Relaxed structures: Pnma P2O5(100) on F-43m ZnSe(110)

2 cells of P2O5(100) on 3 of ZnSe(110), with [001] along [1-1-2]; the film is strained by +0.0% and −2.6% in the plane and +1.0% along its normal. The learned potential PET-MAD placed the film on the substrate, for up to three pairs of terminations. DFT then relaxed up to 6 Å on each side of the interface, with the rest of the substrate held and the rest of the film rigid, and the same atoms of each slab alone.

The strained slab of Pnma P2O5(100) alone (80 O and 32 P atoms), relaxed in r2SCAN+rVV10:
112
Lattice="3.9914 5.6447 0 -7.9828 5.6447 0 0 0 33.6" pbc="T T F"
O -0.053 8.348 7.208
O -4.045 11.172 7.208
P -0.445 7.799 8.476
P -4.433 10.62 8.475
O 1.986 4.897 8.724
O -0.001 6.298 8.726
O -2.004 7.71 8.746
O -4 9.119 8.748
O -2.503 4.89 9.004
O -6.489 7.71 9.003
P 0.972 5.567 9.732
P -3.022 8.386 9.747
O -3.924 2.881 9.796
O -7.91 5.7 9.796
P -3.029 4.141 10.117
O 0.097 4.325 10.143
P -7.018 6.961 10.116
O -3.896 7.144 10.154
O 1.538 6.368 10.791
O -2.457 9.184 10.81
O 0.004 2.083 11.111
O -1.984 3.487 11.108
O -3.992 4.899 11.117
O -5.981 6.304 11.113
P -0.445 3.559 11.402
P -4.442 6.373 11.408
O -1.419 6.408 11.698
O -5.409 9.228 11.698
O -0.117 4.022 12.742
O -4.118 6.831 12.751
P -1.124 6.837 13.056
P -5.116 9.659 13.056
O 2.39 5.475 13.374
O 0.403 6.9 13.406
O -1.601 8.297 13.374
O -3.589 9.722 13.406
O -3.119 3.987 13.586
O -7.111 6.809 13.586
O -1.704 6.037 14.268
O -5.695 8.859 14.268
P 1.419 6.193 14.378
P -2.573 9.016 14.378
P -2.569 4.787 14.649
P -6.561 7.609 14.649
O -1.706 1.797 14.761
O -5.697 4.62 14.761
O 0.873 5.395 15.445
O -3.118 8.217 15.445
O 0.406 2.667 15.624
O -1.591 4.066 15.643
O -3.586 5.489 15.624
O -5.582 6.888 15.643
P -1.12 2.609 15.96
P -5.112 5.432 15.96
O -0.106 8.274 16.269
O -4.098 11.096 16.269
O -1.405 2.19 17.325
O -5.397 5.012 17.325
P -0.382 7.851 17.634
P -4.373 10.673 17.634
O 2.086 4.962 17.977
O 0.093 6.397 17.951
O -1.905 7.785 17.977
O -3.898 9.219 17.951
O -2.374 5.063 18.151
O -6.365 7.885 18.151
O -3.791 3.022 18.832
O -7.782 5.844 18.832
P 1.069 5.672 18.947
P -2.922 8.495 18.947
P -2.921 4.267 19.219
P -6.912 7.089 19.219
O 0.201 4.427 19.329
O -3.791 7.249 19.329
O 1.621 6.472 20.009
O -2.37 9.294 20.009
O 0.102 2.165 20.222
O -1.904 3.558 20.188
O -3.889 4.987 20.222
O -5.896 6.38 20.188
P -0.378 3.624 20.54
P -4.369 6.446 20.54
O -1.375 6.452 20.862
O -5.366 9.275 20.862
O -0.085 4.059 21.896
O -4.077 6.882 21.896
P -1.046 6.913 22.203
P -5.038 9.735 22.203
O 2.499 5.566 22.492
O 0.493 6.979 22.493
O -1.493 8.388 22.492
O -3.498 9.802 22.493
O -3.04 4.092 22.799
O -7.032 6.914 22.799
O -1.599 6.141 23.454
P 1.532 6.323 23.489
O -5.59 8.963 23.454
P -2.46 9.145 23.489
O -1.569 1.94 23.805
O -5.56 4.762 23.805
P -2.471 4.895 23.856
P -6.463 7.718 23.856
O 1.005 5.577 24.605
O -2.986 8.399 24.605
O 0.506 2.743 24.866
O -1.489 4.168 24.855
O -3.485 5.565 24.866
O -5.48 6.99 24.855
P -1.056 2.666 25.124
P -5.048 5.488 25.124
O -1.45 2.128 26.397
O -5.442 4.95 26.397
